Relaxed point defects in Zn2Ga2O5 (Cmcm)

Each is one defect in a periodic cell, named by the atoms that it adds and removes. Nearby atoms may have rearranged, and its site needn't be the most stable one. Unless it was free, the lattice is the bulk crystal's, which may come from another functional.

One O vacancy (Ga24O59Zn24, charge +2), loosely relaxed in r2SCAN:
107
Lattice="-9.4267 0 0 -4.7133 -9.695 0 0 0 13.7607" pbc="T T T"
Ga -7.858 -2.48 0.502
Ga -4.711 -2.467 0.464
Ga -1.564 -2.48 0.501
O -9.423 -1.393 0.629
O -6.293 -1.407 0.553
O -3.128 -1.407 0.555
O -9.431 -5.997 0.813
O -3.16 -6.056 0.872
O -6.274 -6.048 0.868
Ga -4.706 -9.328 1.207
Zn -11.006 -5.341 1.693
Zn -7.857 -5.342 1.695
Zn -4.715 -5.281 1.696
O -12.571 -8.798 1.935
O -9.419 -8.785 1.877
O -6.267 -8.796 1.936
Ga -6.278 -0.07 1.873
Ga -3.132 -0.07 1.876
O -10.975 -3.406 2.125
O -7.883 -3.405 2.127
O -4.714 -3.371 2.106
Zn -12.593 -7.412 3.44
Zn -9.43 -7.449 3.436
Zn -6.265 -7.412 3.437
O -10.996 -6.331 3.438
O -7.862 -6.331 3.437
O -4.716 -6.282 3.44
Zn -9.433 -3.267 3.44
Zn -6.274 -2.987 3.441
Zn -3.164 -2.983 3.441
O -6.317 -1.025 3.44
O -3.078 -1.021 3.445
O -10.981 -3.407 4.753
O -7.887 -3.403 4.753
O -4.718 -3.37 4.776
O -12.578 -8.803 4.938
O -9.425 -8.779 5.003
O -6.275 -8.784 4.955
Ga -6.282 -0.069 5.006
Ga -3.138 -0.063 5.01
Zn -11.005 -5.342 5.179
Zn -7.859 -5.341 5.176
Zn -4.715 -5.28 5.183
Ga -4.711 -9.328 5.671
O -3.159 -6.06 6.002
O -6.278 -6.032 6.017
O -9.432 -5.99 6.068
O -9.429 -1.394 6.247
O -6.296 -1.406 6.327
O -3.133 -1.405 6.327
Ga -7.862 -2.479 6.379
Ga -4.715 -2.467 6.418
Ga -1.569 -2.481 6.377
Ga -9.428 -7.243 7.346
O -11.013 -8.302 7.442
O -7.843 -8.303 7.441
O -4.714 -8.337 7.375
Ga -12.517 -7.155 7.398
Ga -6.338 -7.156 7.39
O -4.715 -3.759 7.661
O -10.994 -3.723 7.668
O -7.861 -3.715 7.675
Zn -9.428 -4.405 8.557
Zn -6.293 -4.332 8.594
Zn -3.139 -4.322 8.597
Ga -10.994 -9.664 8.746
Ga -7.855 -9.667 8.745
O -4.712 -0.955 8.732
Ga -4.713 -9.657 8.813
O -7.868 -0.935 8.756
O -1.556 -0.939 8.756
O -9.422 -6.326 8.98
O -6.273 -6.276 9
O -3.147 -6.268 9.002
O -11.008 -8.708 10.319
O -7.842 -8.71 10.319
O -4.715 -8.626 10.322
Zn -10.971 -6.733 10.319
Zn -7.869 -6.733 10.316
Zn -4.708 -6.647 10.32
O -9.426 -3.418 10.318
O -6.281 -3.343 10.319
O -3.141 -3.339 10.321
Zn -7.88 -2.278 10.316
Zn -1.541 -2.275 10.319
Zn -4.712 -2.233 10.32
O -6.272 -6.269 11.636
O -3.146 -6.269 11.637
O -9.422 -6.326 11.656
Ga -4.711 -9.661 11.829
Ga -10.993 -9.666 11.893
Ga -7.853 -9.666 11.893
O -4.71 -0.955 11.907
O -7.866 -0.939 11.883
O -1.555 -0.941 11.886
Zn -6.292 -4.325 12.045
Zn -3.137 -4.324 12.045
Zn -9.426 -4.404 12.075
O -4.713 -3.759 12.982
O -10.991 -3.726 12.974
O -7.862 -3.723 12.972
O -11.01 -8.304 13.196
O -7.84 -8.301 13.195
Ga -12.515 -7.157 13.242
Ga -6.335 -7.155 13.241
O -4.713 -8.338 13.265
Ga -9.425 -7.243 13.288

One Zn vacancy (Ga24O60Zn23, charge -2), loosely relaxed in r2SCAN:
107
Lattice="-9.4267 0 0 -4.7133 -9.695 0 0 0 13.7607" pbc="T T T"
Ga -7.863 -2.49 0.479
Ga -4.715 -2.458 0.495
Ga -1.569 -2.482 0.48
O -9.434 -5.837 0.64
O -9.427 -1.392 0.559
O -6.305 -1.41 0.573
O -3.128 -1.407 0.574
O -6.3 -5.928 0.782
O -3.143 -5.928 0.781
O -9.429 -8.742 1.475
Zn -4.722 -5.336 1.734
Ga -10.959 -9.671 1.835
Ga -7.901 -9.671 1.84
Zn -10.954 -5.373 1.754
Zn -7.916 -5.383 1.762
O -12.572 -8.752 1.872
O -6.287 -8.753 1.875
Ga -9.429 -0.032 1.868
O -11.001 -3.382 2.106
O -7.865 -3.389 2.105
O -4.72 -3.385 2.115
Zn -12.5 -7.419 3.439
Zn -6.345 -7.421 3.44
O -4.71 -6.364 3.44
O -11.046 -6.241 3.435
O -7.8 -6.245 3.441
Zn -9.434 -2.979 3.439
Zn -6.304 -2.921 3.44
Zn -3.14 -2.919 3.44
O -9.427 -0.997 3.439
O -6.21 -0.908 3.438
O -3.221 -0.908 3.442
O -11.003 -3.384 4.774
O -7.866 -3.388 4.774
O -4.72 -3.385 4.763
Ga -10.958 -9.67 5.04
Ga -7.901 -9.669 5.043
O -12.572 -8.753 5.004
O -6.286 -8.753 5.006
Ga -9.429 -0.033 5.01
Zn -10.953 -5.376 5.116
Zn -7.916 -5.381 5.12
Zn -4.721 -5.335 5.146
O -9.429 -8.739 5.403
O -6.3 -5.925 6.1
O -3.14 -5.926 6.097
O -9.436 -5.832 6.24
O -9.427 -1.393 6.318
O -6.304 -1.409 6.305
O -3.128 -1.406 6.308
Ga -7.863 -2.488 6.4
Ga -4.715 -2.457 6.384
Ga -1.569 -2.483 6.399
Ga -9.427 -7.364 7.209
Ga -12.576 -7.183 7.372
Ga -6.277 -7.185 7.371
O -11.07 -8.31 7.472
O -7.785 -8.311 7.468
O -4.713 -8.274 7.459
O -4.705 -3.669 7.708
O -7.862 -3.653 7.76
O -10.978 -3.647 7.76
Zn -9.422 -4.546 8.476
Zn -6.275 -4.364 8.574
Zn -3.133 -4.362 8.577
Ga -11.024 -9.681 8.745
Ga -7.836 -9.68 8.744
O -4.716 -0.933 8.747
Ga -4.714 -9.65 8.751
O -7.88 -0.967 8.784
O -1.551 -0.963 8.783
O -9.42 -6.449 8.944
O -6.275 -6.28 9.003
O -3.139 -6.278 9.003
O -11.026 -8.737 10.32
O -7.832 -8.737 10.319
O -4.715 -8.683 10.321
Zn -10.955 -6.766 10.32
Zn -7.885 -6.767 10.32
Zn -4.707 -6.708 10.32
O -9.426 -3.559 10.32
O -6.271 -3.364 10.318
O -3.149 -3.36 10.32
Zn -7.92 -2.366 10.318
Zn -1.502 -2.359 10.315
Zn -4.712 -2.251 10.32
O -6.275 -6.28 11.637
O -3.141 -6.278 11.636
O -9.422 -6.448 11.694
Ga -11.024 -9.682 11.894
Ga -7.836 -9.681 11.893
Ga -4.714 -9.653 11.891
O -7.88 -0.969 11.854
O -1.552 -0.965 11.856
O -4.717 -0.933 11.89
Zn -6.276 -4.363 12.062
Zn -3.133 -4.362 12.062
Zn -9.423 -4.544 12.16
O -10.979 -3.654 12.887
O -7.863 -3.657 12.881
O -4.706 -3.668 12.93
O -11.07 -8.312 13.168
O -7.786 -8.311 13.167
O -4.714 -8.276 13.182
Ga -12.577 -7.185 13.267
Ga -6.277 -7.185 13.268
Ga -9.427 -7.365 13.429

One Zn vacancy (Ga24O60Zn23, charge -1, atomic moments summing to 0.9 μB), loosely relaxed in r2SCAN:
107
Lattice="-9.4267 0 0 -4.7133 -9.695 0 0 0 13.7607" pbc="T T T"
Ga -7.863 -2.481 0.472
Ga -4.715 -2.453 0.481
Ga -1.569 -2.477 0.472
O -9.428 -1.391 0.56
O -6.304 -1.405 0.573
O -3.129 -1.402 0.573
O -9.435 -5.862 0.684
O -6.298 -5.966 0.815
O -3.144 -5.965 0.814
O -9.43 -8.736 1.492
Zn -10.969 -5.34 1.721
Zn -7.899 -5.343 1.721
Zn -4.721 -5.296 1.708
Ga -10.973 -9.664 1.831
Ga -7.889 -9.664 1.833
O -12.582 -8.736 1.885
O -6.279 -8.735 1.885
Ga -9.431 -0.036 1.867
O -11.002 -3.382 2.104
O -7.86 -3.384 2.106
O -4.716 -3.368 2.115
Zn -12.535 -7.424 3.438
Zn -6.327 -7.424 3.44
O -4.718 -6.329 3.44
O -11.089 -6.203 3.44
O -7.773 -6.205 3.439
Zn -9.434 -2.973 3.44
Zn -6.294 -2.9 3.439
Zn -3.138 -2.899 3.439
O -9.429 -0.998 3.438
O -6.204 -0.894 3.438
O -3.227 -0.894 3.44
O -11.001 -3.382 4.775
O -7.86 -3.384 4.774
O -4.715 -3.367 4.764
Ga -10.971 -9.664 5.045
Ga -7.888 -9.663 5.046
O -12.581 -8.736 4.994
O -6.277 -8.735 4.993
Ga -9.429 -0.036 5.01
Zn -10.965 -5.34 5.158
Zn -7.896 -5.342 5.156
Zn -4.719 -5.294 5.172
O -9.429 -8.734 5.385
O -6.295 -5.961 6.067
O -3.141 -5.963 6.064
O -9.43 -5.859 6.196
O -9.427 -1.391 6.317
O -6.301 -1.403 6.305
O -3.127 -1.4 6.306
Ga -7.862 -2.48 6.407
Ga -4.713 -2.451 6.398
Ga -1.568 -2.477 6.407
Ga -9.427 -7.381 7.201
Ga -12.579 -7.191 7.378
Ga -6.273 -7.192 7.378
O -11.071 -8.318 7.466
O -7.783 -8.317 7.463
O -4.713 -8.28 7.457
O -10.984 -3.683 7.732
O -7.86 -3.683 7.736
O -4.707 -3.711 7.679
Zn -9.423 -4.538 8.49
Zn -6.276 -4.362 8.589
Zn -3.138 -4.36 8.591
Ga -11.023 -9.692 8.745
Ga -7.832 -9.688 8.744
O -4.713 -0.945 8.734
Ga -4.712 -9.657 8.751
O -7.879 -0.978 8.773
O -1.549 -0.974 8.772
O -9.422 -6.45 8.927
O -6.279 -6.282 9.002
O -3.138 -6.281 9.001
O -11.022 -8.746 10.32
O -7.835 -8.742 10.318
O -4.714 -8.69 10.321
Zn -10.952 -6.775 10.32
Zn -7.889 -6.772 10.32
Zn -4.707 -6.716 10.321
O -9.425 -3.551 10.319
O -6.268 -3.356 10.32
O -3.148 -3.353 10.32
Zn -7.917 -2.356 10.316
Zn -1.5 -2.349 10.317
Zn -4.708 -2.24 10.319
O -6.279 -6.282 11.64
O -3.138 -6.281 11.638
O -9.422 -6.45 11.712
Ga -11.025 -9.693 11.894
Ga -7.833 -9.688 11.892
Ga -4.713 -9.66 11.89
O -7.88 -0.981 11.865
O -1.55 -0.976 11.866
O -4.714 -0.946 11.904
Zn -6.279 -4.361 12.049
Zn -3.141 -4.359 12.049
Zn -9.425 -4.537 12.144
O -10.986 -3.686 12.909
O -7.862 -3.69 12.91
O -4.71 -3.712 12.961
O -11.073 -8.319 13.173
O -7.785 -8.318 13.174
O -4.714 -8.282 13.184
Ga -12.581 -7.192 13.261
Ga -6.275 -7.194 13.263
Ga -9.429 -7.382 13.437

One Ga vacancy (Ga23O60Zn24, charge -3), relaxed in r2SCAN:
107
Lattice="-9.4267 0 0 -4.7133 -9.695 0 0 0 13.7607" pbc="T T T"
Ga -4.713 -2.444 0.326
Ga -7.855 -2.449 0.502
Ga -1.57 -2.448 0.5
O -6.314 -5.83 0.627
O -3.117 -5.829 0.622
O -9.425 -1.388 0.554
O -6.278 -1.397 0.569
O -3.147 -1.396 0.567
O -9.43 -5.975 0.802
O -12.504 -8.718 1.514
O -6.348 -8.72 1.51
Ga -4.712 -9.542 1.744
Zn -4.713 -5.364 1.713
Zn -11.028 -5.336 1.735
Zn -7.832 -5.337 1.735
O -9.428 -8.72 1.932
O -4.715 -3.425 1.877
Ga -6.287 -0.018 1.872
Ga -3.142 -0.014 1.869
O -10.992 -3.385 2.119
O -7.87 -3.385 2.12
O -4.711 -6.717 3.068
O -9.425 -0.857 3.312
Zn -6.242 -3.009 3.404
Zn -3.201 -3.001 3.398
Zn -9.435 -2.853 3.445
O -6.321 -0.992 3.449
O -3.102 -0.989 3.445
O -10.968 -6.179 3.52
O -7.887 -6.181 3.52
Zn -9.429 -7.356 3.566
Zn -12.603 -7.036 4.069
Zn -6.247 -7.03 4.069
O -4.719 -3.634 4.419
O -10.999 -3.24 4.812
O -7.87 -3.241 4.81
O -12.562 -8.763 5.009
O -9.424 -8.772 4.988
O -6.286 -8.759 5.006
Ga -9.426 -0.032 4.958
Ga -6.272 -0.08 5.062
Ga -3.146 -0.078 5.058
Zn -10.98 -5.104 5.353
Zn -7.882 -5.104 5.353
O -6.248 -6.084 5.943
O -3.185 -6.089 5.94
Zn -4.711 -4.698 5.931
O -9.431 -6.037 6.02
O -9.427 -1.348 6.32
Ga -7.806 -2.365 6.486
Ga -1.623 -2.364 6.488
O -6.443 -1.131 6.558
O -2.982 -1.126 6.557
O -10.984 -8.274 7.422
O -7.868 -8.271 7.421
Ga -12.564 -7.239 7.371
Ga -9.426 -7.218 7.382
Ga -6.29 -7.233 7.373
O -4.716 -8.314 7.47
O -10.997 -3.841 7.555
O -7.855 -3.842 7.554
O -4.712 -3.991 7.67
Ga -6.27 -0.215 8.454
Ga -3.163 -0.21 8.455
Zn -9.427 -4.357 8.583
Zn -6.287 -4.348 8.623
Zn -3.139 -4.35 8.623
Ga -9.431 -0.034 8.738
O -7.91 -1.083 8.803
O -1.524 -1.083 8.803
O -4.714 -1.119 8.889
O -9.423 -6.285 8.985
O -6.293 -6.328 8.992
O -3.126 -6.33 8.988
O -11.008 -8.81 10.093
O -7.847 -8.807 10.095
O -4.716 -8.743 10.294
Zn -11.011 -6.837 10.272
Zn -7.83 -6.832 10.278
O -9.427 -3.394 10.31
Zn -4.706 -6.775 10.366
O -6.33 -3.489 10.382
O -3.092 -3.49 10.381
Zn -7.833 -2.309 10.442
Zn -1.591 -2.307 10.442
Zn -4.709 -2.429 10.526
O -9.422 -6.296 11.605
Ga -10.978 -9.626 11.721
Ga -7.873 -9.624 11.723
O -12.549 -6.462 11.69
O -6.294 -6.463 11.694
Ga -4.709 -9.67 11.876
O -7.834 -0.918 11.889
O -4.712 -0.925 11.907
O -1.589 -0.915 11.89
Zn -9.419 -4.389 12.054
Zn -6.31 -4.58 12.206
Zn -3.104 -4.579 12.206
O -4.707 -3.59 12.683
O -10.983 -3.645 12.907
O -7.857 -3.643 12.907
O -10.927 -8.319 13.078
O -7.929 -8.317 13.08
O -4.713 -8.338 13.182
Ga -9.429 -7.196 13.238
Ga -12.53 -7.372 13.431
Ga -6.325 -7.373 13.435

One Ga vacancy (Ga23O60Zn24, charge -2, atomic moments summing to 0.9 μB), loosely relaxed in r2SCAN:
107
Lattice="-9.4267 0 0 -4.7133 -9.695 0 0 0 13.7607" pbc="T T T"
Ga -4.711 -2.436 0.387
Ga -7.855 -2.455 0.484
Ga -1.566 -2.455 0.482
O -9.424 -1.399 0.548
O -6.318 -5.834 0.613
O -3.116 -5.832 0.608
O -6.279 -1.402 0.599
O -3.142 -1.402 0.599
O -9.432 -5.978 0.799
O -12.524 -8.697 1.557
O -6.324 -8.698 1.555
Zn -4.716 -5.356 1.643
Ga -4.711 -9.579 1.74
Zn -11.026 -5.343 1.732
Zn -7.837 -5.345 1.731
Ga -11.006 -9.689 1.877
Ga -7.844 -9.688 1.876
O -9.425 -8.709 1.928
O -4.715 -3.423 1.974
O -10.989 -3.39 2.107
O -7.869 -3.39 2.107
O -4.716 -6.456 3.199
O -9.424 -0.871 3.322
Zn -6.291 -2.96 3.398
Zn -3.141 -2.957 3.396
Zn -9.428 -2.862 3.44
Zn -9.432 -7.352 3.55
O -10.97 -6.174 3.522
O -7.89 -6.175 3.523
O -6.317 -0.97 3.456
O -3.106 -0.968 3.457
Zn -12.599 -7.042 4.06
Zn -6.261 -7.04 4.061
O -4.715 -3.548 4.493
O -7.847 -3.241 4.805
O -1.583 -3.24 4.805
O -9.429 -8.75 4.992
O -12.575 -8.747 5.005
O -6.28 -8.745 5.003
Ga -9.428 -0.038 4.964
Ga -6.277 -0.057 5.073
Ga -3.152 -0.054 5.073
Zn -10.974 -5.105 5.359
Zn -7.893 -5.105 5.359
O -3.199 -6.075 5.95
Zn -4.716 -4.755 5.91
O -6.237 -6.072 5.951
O -9.433 -6.033 6.031
O -9.425 -1.353 6.323
Ga -7.8 -2.361 6.495
Ga -1.623 -2.36 6.494
O -6.435 -1.133 6.549
O -2.988 -1.131 6.547
O -10.992 -8.284 7.41
O -7.866 -8.285 7.408
Ga -12.569 -7.249 7.371
Ga -9.428 -7.234 7.378
Ga -6.291 -7.248 7.372
O -4.717 -8.325 7.458
O -11.005 -3.854 7.539
O -7.84 -3.856 7.538
O -4.709 -3.97 7.609
Ga -6.269 -0.224 8.456
Ga -3.162 -0.224 8.457
Zn -9.423 -4.368 8.555
Zn -6.274 -4.347 8.616
Zn -3.144 -4.348 8.615
Ga -9.429 -0.058 8.718
O -7.906 -1.108 8.787
O -1.525 -1.107 8.79
O -4.715 -1.135 8.885
O -9.424 -6.296 8.979
O -6.288 -6.318 8.975
O -3.132 -6.318 8.974
O -11.01 -8.819 10.088
O -7.845 -8.819 10.089
O -4.715 -8.751 10.27
Zn -11.007 -6.843 10.263
Zn -7.831 -6.843 10.266
Zn -4.704 -6.779 10.346
O -9.43 -3.42 10.296
O -6.311 -3.499 10.374
O -3.118 -3.502 10.374
Zn -7.839 -2.334 10.445
Zn -1.594 -2.332 10.447
Zn -4.712 -2.414 10.561
O -9.419 -6.326 11.606
Ga -10.983 -9.631 11.719
Ga -7.87 -9.629 11.722
O -12.548 -6.465 11.677
O -6.29 -6.464 11.679
Ga -4.711 -9.676 11.85
O -7.836 -0.931 11.884
O -4.713 -0.925 11.92
O -1.589 -0.928 11.886
Zn -9.42 -4.419 12.042
Zn -6.306 -4.586 12.213
Zn -3.111 -4.588 12.215
O -4.708 -3.601 12.76
O -10.982 -3.646 12.886
O -7.86 -3.644 12.886
O -10.933 -8.334 13.092
O -7.918 -8.331 13.094
O -4.711 -8.352 13.173
Ga -9.426 -7.213 13.245
Ga -12.533 -7.376 13.406
Ga -6.316 -7.376 13.408

One interstitial O atom (Ga24O61Zn24, charge -2), loosely relaxed in r2SCAN:
109
Lattice="-9.4267 0 0 -4.7133 -9.695 0 0 0 13.7607" pbc="T T T"
Ga -7.853 -2.456 0.426
Ga -4.682 -2.44 0.505
Ga -1.598 -2.442 0.502
O -9.418 -1.413 0.514
O -6.29 -1.41 0.516
O -3.141 -1.376 0.596
O -9.402 -5.872 0.655
O -6.318 -5.875 0.657
O -3.146 -5.974 0.812
O -9.484 -8.752 1.33
O -6.225 -8.752 1.331
Zn -10.963 -5.354 1.723
Zn -4.757 -5.353 1.722
Zn -7.86 -5.275 1.731
Ga -10.99 -9.678 1.766
Ga -4.722 -9.682 1.765
Ga -7.854 -9.483 1.945
O -12.57 -8.726 1.878
O -10.968 -3.419 2.102
O -4.746 -3.418 2.104
O -7.858 -3.293 2.073
O -7.854 -8.212 3.4
Zn -9.401 -2.902 3.446
Zn -6.325 -2.9 3.447
Zn -3.146 -2.948 3.394
O -3.137 -1.031 3.379
O -9.557 -0.891 3.381
O -6.148 -0.89 3.38
Zn -12.566 -7.43 3.48
O -10.99 -6.305 3.47
O -4.719 -6.306 3.469
O -7.859 -5.603 3.62
Zn -6.438 -7.024 3.947
Zn -9.274 -7.027 3.951
Ga -7.852 -9.566 4.84
O -10.993 -3.345 4.771
O -4.728 -3.344 4.771
O -7.861 -3.018 4.873
O -12.564 -8.789 4.984
Ga -9.439 -0.03 5.007
Ga -6.264 -0.033 5.007
Zn -11.028 -5.22 5.248
Zn -4.685 -5.22 5.242
O -9.481 -8.762 5.366
O -6.223 -8.761 5.366
Zn -7.859 -4.894 5.51
O -9.407 -6.076 5.943
O -6.308 -6.074 5.941
O -3.145 -6.048 6.033
O -3.143 -1.346 6.298
Ga -4.683 -2.422 6.41
Ga -1.604 -2.419 6.408
O -9.484 -1.331 6.384
O -6.227 -1.331 6.384
Ga -7.855 -2.259 6.651
Ga -9.436 -7.348 7.257
Ga -6.272 -7.349 7.252
Ga -12.567 -7.206 7.412
O -11.054 -8.308 7.49
O -7.854 -8.336 7.496
O -4.654 -8.307 7.488
O -7.852 -3.886 7.511
O -10.974 -3.799 7.59
O -4.732 -3.796 7.596
O -7.855 -1.109 8.537
Zn -9.416 -4.44 8.586
Zn -6.292 -4.443 8.588
Zn -3.139 -4.346 8.567
O -4.725 -1.062 8.739
O -1.558 -1.066 8.737
Ga -9.407 -0.084 8.654
Ga -6.305 -0.083 8.659
Ga -3.14 -0.088 8.669
O -9.42 -6.379 8.912
O -6.282 -6.381 8.91
O -3.138 -6.263 9.004
O -11.055 -8.784 10.222
O -7.855 -8.813 10.239
O -4.659 -8.786 10.218
Zn -10.956 -6.786 10.286
Zn -7.848 -6.839 10.326
Zn -4.746 -6.787 10.285
O -3.138 -3.35 10.28
O -9.456 -3.569 10.357
O -6.25 -3.568 10.358
Zn -4.775 -2.341 10.373
Zn -1.501 -2.34 10.376
Zn -7.854 -2.669 10.874
O -3.139 -6.241 11.594
O -9.444 -6.496 11.692
O -6.256 -6.496 11.694
Ga -14.125 -9.668 11.823
Ga -11.012 -9.668 11.825
O -4.741 -0.97 11.847
O -1.545 -0.968 11.847
Ga -3.144 -0.027 11.833
O -7.855 -0.982 11.868
Zn -3.144 -4.336 12.031
Zn -9.483 -4.665 12.305
Zn -6.221 -4.664 12.303
O -7.852 -3.65 12.799
O -10.998 -3.654 12.915
O -4.71 -3.654 12.92
O -11.106 -8.309 13.089
O -7.855 -8.345 13.051
O -4.604 -8.31 13.087
Ga -12.569 -7.149 13.205
Ga -6.264 -7.45 13.465
Ga -9.446 -7.449 13.463

One interstitial O atom (Ga24O61Zn24, charge -1, atomic moments summing to 0.9 μB), loosely relaxed in r2SCAN:
109
Lattice="-9.4267 0 0 -4.7133 -9.695 0 0 0 13.7607" pbc="T T T"
Ga -7.858 -2.475 0.435
Ga -4.689 -2.428 0.489
Ga -1.602 -2.429 0.49
O -9.411 -1.42 0.519
O -6.305 -1.417 0.519
O -3.145 -1.358 0.598
O -9.412 -5.878 0.657
O -6.301 -5.88 0.659
O -3.144 -5.982 0.831
O -9.493 -8.732 1.356
O -6.219 -8.732 1.353
Zn -10.963 -5.331 1.717
Zn -7.857 -5.287 1.669
Zn -4.751 -5.332 1.72
Ga -10.998 -9.677 1.755
Ga -4.717 -9.678 1.754
Ga -7.856 -9.464 1.892
O -12.57 -8.713 1.871
O -10.977 -3.394 2.1
O -4.732 -3.394 2.099
O -7.853 -3.34 2.084
O -7.852 -8.113 3.391
Zn -12.567 -7.397 3.444
Zn -9.413 -2.897 3.439
Zn -6.291 -2.895 3.437
Zn -3.142 -2.904 3.384
O -9.535 -0.9 3.367
O -6.177 -0.899 3.367
O -3.144 -0.949 3.367
O -10.995 -6.263 3.484
O -4.712 -6.261 3.486
O -7.853 -5.703 3.593
Zn -9.357 -7.085 4.01
Zn -6.35 -7.083 4.012
O -11.005 -3.322 4.767
O -4.708 -3.318 4.767
Ga -7.854 -9.565 4.878
O -7.855 -3.113 4.855
O -12.571 -8.763 4.966
Ga -9.427 -0.034 4.986
Ga -6.288 -0.033 4.987
O -9.497 -8.758 5.31
O -6.214 -8.756 5.316
Zn -11.037 -5.193 5.282
Zn -4.67 -5.187 5.284
Zn -7.856 -4.919 5.593
O -9.406 -6.094 5.94
O -6.304 -6.091 5.939
O -3.142 -6.043 6.057
O -9.469 -1.345 6.344
O -6.243 -1.343 6.344
O -3.143 -1.324 6.284
Ga -4.684 -2.405 6.414
Ga -1.603 -2.407 6.412
Ga -7.855 -2.27 6.643
Ga -9.44 -7.33 7.3
Ga -6.27 -7.332 7.294
Ga -12.567 -7.222 7.418
O -11.043 -8.317 7.478
O -7.856 -8.342 7.465
O -4.666 -8.316 7.477
O -7.85 -3.902 7.503
O -10.97 -3.808 7.57
O -4.731 -3.807 7.571
O -7.856 -1.112 8.508
Zn -9.42 -4.427 8.597
Zn -6.281 -4.429 8.597
Zn -3.137 -4.364 8.554
O -4.728 -1.07 8.715
O -1.557 -1.072 8.713
Ga -9.404 -0.085 8.659
Ga -6.309 -0.086 8.663
Ga -3.142 -0.09 8.664
O -9.417 -6.366 8.932
O -6.286 -6.369 8.929
O -3.139 -6.276 9.011
O -11.054 -8.789 10.222
O -7.857 -8.817 10.234
O -4.664 -8.79 10.219
Zn -10.964 -6.79 10.307
Zn -7.848 -6.84 10.345
Zn -4.738 -6.79 10.307
O -3.137 -3.364 10.271
O -9.457 -3.565 10.362
O -6.249 -3.565 10.361
Zn -4.767 -2.344 10.374
Zn -1.508 -2.341 10.376
Zn -7.852 -2.673 10.887
O -3.139 -6.253 11.611
O -9.444 -6.503 11.701
O -6.26 -6.503 11.701
Ga -14.126 -9.674 11.824
Ga -11.016 -9.674 11.826
Ga -3.147 -0.026 11.833
O -7.858 -0.987 11.864
O -4.742 -0.975 11.85
O -1.549 -0.972 11.851
Zn -3.142 -4.345 12.031
Zn -9.49 -4.664 12.291
Zn -6.215 -4.663 12.29
O -7.853 -3.668 12.81
O -11.002 -3.66 12.923
O -4.706 -3.659 12.923
O -7.856 -8.362 13.08
O -11.106 -8.323 13.099
O -4.606 -8.323 13.097
Ga -12.57 -7.16 13.227
Ga -9.452 -7.451 13.461
Ga -6.258 -7.452 13.463

One interstitial Zn atom (Ga24O60Zn25, charge +2), relaxed in r2SCAN:
109
Lattice="-9.4267 0 0 -4.7133 -9.695 0 0 0 13.7607" pbc="T T T"
Ga -7.851 -2.133 0.216
O -9.516 -1.244 0.442
O -6.186 -1.245 0.442
Ga -4.727 -2.502 0.473
Ga -1.547 -2.504 0.473
O -3.137 -1.492 0.623
O -9.297 -6.086 0.822
O -6.415 -6.088 0.821
O -3.144 -5.907 0.82
Zn -7.855 -4.748 0.939
Zn -10.941 -5.384 1.742
Zn -4.772 -5.385 1.741
Ga -10.939 -9.578 1.791
Ga -4.765 -9.576 1.791
O -12.565 -8.651 1.8
Zn -7.854 -7.215 1.824
O -9.272 -8.75 1.891
O -6.431 -8.749 1.895
O -7.859 -3.103 1.887
Ga -3.138 -0.25 2.01
O -10.947 -3.435 2.093
O -4.767 -3.435 2.092
Zn -9.416 -2.913 3.344
Zn -6.31 -2.916 3.335
O -9.458 -0.932 3.319
O -6.245 -0.935 3.317
Zn -12.569 -7.4 3.511
O -11.016 -6.269 3.497
O -4.695 -6.269 3.496
Zn -3.151 -3.055 3.45
O -7.854 -6.361 3.557
O -3.139 -1.097 3.601
Zn -9.478 -7.197 4.13
Zn -6.23 -7.2 4.13
O -7.862 -3.333 4.652
O -10.999 -3.342 4.783
O -4.73 -3.34 4.782
Ga -9.404 -0.103 4.947
Ga -6.302 -0.105 4.946
O -12.566 -8.793 4.982
Ga -3.14 -0.079 5.129
O -6.26 -8.85 5.154
O -9.447 -8.85 5.15
Zn -11.072 -5.201 5.294
Zn -4.663 -5.197 5.295
Zn -7.86 -5.131 5.401
O -9.451 -6.124 5.954
O -6.274 -6.129 5.956
O -3.154 -6.089 6.06
Ga -7.858 -2.462 6.337
O -9.413 -1.42 6.292
O -6.303 -1.419 6.293
Ga -4.725 -2.463 6.444
Ga -1.565 -2.463 6.442
O -3.145 -1.398 6.475
O -7.858 -8.34 7.389
Ga -12.573 -7.269 7.407
Ga -9.443 -7.286 7.357
Ga -6.273 -7.289 7.36
O -7.852 -3.91 7.435
O -11.011 -8.33 7.515
O -4.705 -8.334 7.519
O -10.996 -3.843 7.602
O -4.71 -3.844 7.602
Zn -9.406 -4.396 8.538
Zn -6.301 -4.399 8.541
Zn -3.138 -4.415 8.59
Ga -3.143 -0.079 8.618
O -4.742 -1.026 8.722
O -1.545 -1.028 8.723
Ga -10.991 -9.683 8.812
Ga -4.72 -9.689 8.815
O -7.854 -0.977 8.766
O -9.421 -6.319 8.937
O -6.279 -6.32 8.939
O -3.136 -6.337 9.027
O -7.853 -8.751 10.182
Zn -7.849 -6.776 10.2
O -6.307 -3.351 10.236
O -9.402 -3.348 10.234
Zn -11.022 -6.779 10.321
Zn -4.673 -6.781 10.321
O -3.142 -3.445 10.327
Zn -4.683 -2.296 10.32
Zn -1.599 -2.296 10.322
Zn -7.853 -2.22 10.316
O -11.01 -8.768 10.414
O -4.7 -8.771 10.416
O -9.429 -6.251 11.557
O -6.273 -6.255 11.557
O -3.138 -6.363 11.71
Ga -7.853 -9.649 11.782
Zn -9.432 -4.329 11.934
Zn -6.272 -4.334 11.935
O -4.674 -0.985 11.86
O -1.605 -0.985 11.863
O -7.85 -1.026 12.044
Ga -6.245 -0.021 12.006
Ga -0.03 -0.025 12.008
Zn -3.142 -4.438 12.112
O -10.955 -3.747 12.935
O -4.751 -3.744 12.935
O -7.851 -3.711 12.962
O -7.855 -8.243 13.05
Ga -9.444 -7.191 13.127
Ga -6.265 -7.194 13.128
O -10.97 -8.289 13.255
O -4.74 -8.292 13.257
Ga -12.57 -7.237 13.37
